Relaxed structures from a DFT study of the aqueous cleavage of the Y-O bond of Y(OH)2(H2O)-OY(OH)2(H2O) (a cluster model of Y2O3) by H2O2 (keeping its O-O bond); 3 further explicit waters

They can include metastable forms and fragments. Learned potentials proposed many of the starting structures.

The reactants' complex (16 H, 12 O and 2 Y atoms, singlet), relaxed in B3LYP-D4 in a continuum of water:
30
pbc="F F F"
O 4.29 0.753 -0.906
Y 2.303 0.705 -0.221
O 1.883 0.335 1.911
O 0.936 2.233 -1.078
O 1.121 -1.059 -0.814
Y -1.179 -0.994 -0.609
O -1.879 -2.523 -1.895
O -0.997 -2.606 1.15
O -3.018 0.251 -0.356
O -1.17 2.825 0.368
O -2.321 2.748 -0.504
O -0.726 0.62 -2.358
O -0.744 0.313 1.388
O 1.245 -2.184 2.549
H 5.232 0.707 -1.094
H 2.204 0.867 2.652
H 1.28 2.972 -1.6
H 1.459 -1.694 -1.461
H -2.295 -3.315 -2.247
H -0.176 -2.487 1.712
H -3.743 0.108 -0.98
H -1.006 -3.536 0.879
H -0.376 2.664 -0.245
H -2.604 1.762 -0.44
H -1.519 1.131 -2.582
H -0.084 1.291 -1.968
H -0.963 1.249 1.165
H 0.199 0.339 1.711
H 1.122 -2.234 3.508
H 1.528 -1.24 2.365

The products' complex (16 H, 12 O and 2 Y atoms, singlet), relaxed in B3LYP-D4 in a continuum of water:
30
pbc="F F F"
O 3.356 -2.112 1.789
Y 1.854 -0.895 0.961
O 1.236 -1.148 -1.29
O -0.01 -2.361 1.283
O 0.813 0.377 2.437
Y -0.959 1.872 -0.978
O -0.72 2.033 1.32
O -2.013 3.554 -1.742
O -2.245 0.076 -1.108
O 0.748 1.268 -2.281
O 1.325 2.254 -1.34
O -1.177 -2.24 -1.838
O -2.31 -1.04 1.302
O 2.868 0.879 0.082
H 4.118 -2.623 2.076
H 1.107 -0.246 -1.715
H -0.895 -1.888 1.299
H 0.375 -0.033 3.196
H -0.573 2.905 1.715
H -1.861 4.073 -2.542
H -3.15 0.178 -1.436
H -1.641 -1.376 -1.619
H 0.4 -1.643 -1.495
H 1.989 1.692 -0.738
H -0.112 -3.091 0.653
H -1.302 -2.365 -2.791
H -0.088 1.356 1.817
H -2.324 -0.585 0.407
H 3.421 1.45 0.632
H -2.232 -0.32 1.947

An intermediate (16 H, 12 O and 2 Y atoms, singlet), relaxed in B3LYP-D4 in a continuum of water:
30
pbc="F F F"
O -2.909 -0.085 1.642
Y -2.518 0.22 -0.491
O -3.983 1.303 -1.552
O -1.812 -1.735 -1.239
O -0.484 1.038 -0.315
Y 1.042 0.036 1.059
O 1.981 1.952 1.487
O -0.597 0.029 2.737
O 0.102 -2.136 0.522
O 2.07 -0.293 -1.171
O 3.158 -1.25 -1.106
O 0.339 -1.431 -2.774
O 2.831 -1.257 1.43
O 0.623 3.674 -0.022
H -3.63 0.322 2.142
H -4.63 1.786 -2.073
H -2.381 -2.479 -1.481
H -0.265 1.99 -0.382
H 2.878 2.196 1.748
H -1.56 -0.023 2.368
H 0.746 -2.768 0.168
H -0.646 -2.096 -0.153
H -0.531 -0.628 3.446
H 3.189 -1.381 -0.088
H -0.515 -1.55 -2.26
H 0.117 -0.846 -3.514
H 1.408 -0.732 -1.801
H 3.588 -0.882 1.903
H 1.173 3.93 -0.777
H 1.215 3.098 0.55

An intermediate (16 H, 12 O and 2 Y atoms, singlet), relaxed in B3LYP-D4 in a continuum of water:
30
pbc="F F F"
O 2.607 -0.906 -0.466
Y 1.886 -0.944 1.616
O 2.259 1.218 2.007
O 3.169 -1.785 3.134
O -0.326 -0.486 1.375
Y -0.962 0.843 -0.328
O -3.139 0.788 -0.138
O -1.333 2.751 -1.763
O 0.375 2.403 0.808
O 0.818 0.309 -1.823
O -0.351 -0.588 -1.916
O 0.094 -3.137 -1.292
O -4.013 2.56 -1.862
O 1.046 -3.179 1.192
H 3.482 -0.583 -0.721
H 2.466 1.585 2.877
H 3.051 -2.447 3.826
H -0.917 -1.234 1.545
H -3.818 1.858 -1.163
H -0.888 2.769 -2.624
H 0.727 3.151 0.302
H 1.177 1.979 1.326
H 1.546 -0.224 -1.307
H 1.692 -3.898 1.257
H -0.773 -3.553 -1.41
H -0.043 -2.17 -1.523
H -3.7 0.055 0.145
H -4.486 3.267 -1.399
H 0.664 -3.232 0.268
H -2.309 2.831 -1.944

An intermediate (16 H, 12 O and 2 Y atoms, singlet), relaxed in B3LYP-D4 in a continuum of water:
30
pbc="F F F"
O 2.317 -0.701 -1.069
Y 1.988 -0.307 1.081
O 2.773 1.776 1.022
O 3.352 -1.138 2.538
O -0.124 0.498 1.159
Y -0.887 1.641 -0.67
O -2.97 0.862 0.166
O -1.926 3.267 -1.602
O 0.857 3.082 -0.009
O 0.569 0.705 -2.248
O -0.717 -0.014 -2.172
O -0.851 -2.325 -0.935
O -2.916 -1.738 0.743
O 0.79 -2.422 1.185
H 3.176 -0.579 -1.497
H 3.189 2.212 1.777
H 3.196 -1.696 3.31
H -0.784 -0.094 1.548
H -3.764 1.075 -0.348
H -2.397 4.1 -1.487
H 1.2 3.707 -0.665
H 1.678 2.61 0.419
H 1.28 0.085 -1.794
H 1.337 -3.222 1.187
H -0.885 -3.032 -1.596
H -0.707 -1.464 -1.44
H -3.025 -0.112 0.386
H -3.721 -2.226 0.515
H 0.196 -2.493 0.389
H -2.225 -2.054 0.107

An intermediate (16 H, 12 O and 2 Y atoms, singlet), relaxed in B3LYP-D4 in a continuum of water:
30
pbc="F F F"
O -2.37 -1.141 -1.213
Y -2.004 0.611 0.108
O -3.888 0.78 1.045
O -0.666 0.346 1.886
O 0.227 0.262 -1.131
Y 1.434 -1.835 -0.529
O 0.514 -1.888 1.61
O 2.921 -3.353 -0.353
O 2.944 -0.154 0.182
O -0.526 -2.86 -1.25
O 0.368 -2.467 -2.363
O 1.635 1.696 1.532
O 0.8 2.852 -0.857
O -1.766 2.617 -0.783
H -3.248 -1.542 -1.269
H -4.761 0.849 1.441
H -1.049 0.483 2.764
H -0.025 0.127 -2.06
H -0.105 -2.608 1.802
H 3.225 -4.076 -0.915
H 2.507 0.565 0.739
H 3.731 -0.443 0.669
H -1.313 -2.166 -1.271
H -0.217 2.923 -0.861
H 1.421 2.278 0.773
H 0.774 1.222 1.718
H 0.004 -1.005 1.794
H 0.634 1.173 -1.095
H -2.336 3.355 -0.527
H 1.133 3.398 -1.585

A reactant or product on its own (5 H, 5 O and 1 Y atoms, singlet), relaxed in B3LYP-D4 in a continuum of water:
11
pbc="F F F"
O -1.368 0.947 -1.496
O -1.388 -0.488 -1.854
Y -0.027 -0.469 -0.097
O -0.759 -1.832 1.368
O 1.906 -1.098 -0.757
O 0.318 1.507 1.182
H -0.876 1.363 -2.227
H -1.646 -1.975 1.723
H 2.437 -1.828 -0.412
H 0.378 2.36 0.722
H 1.024 1.515 1.848
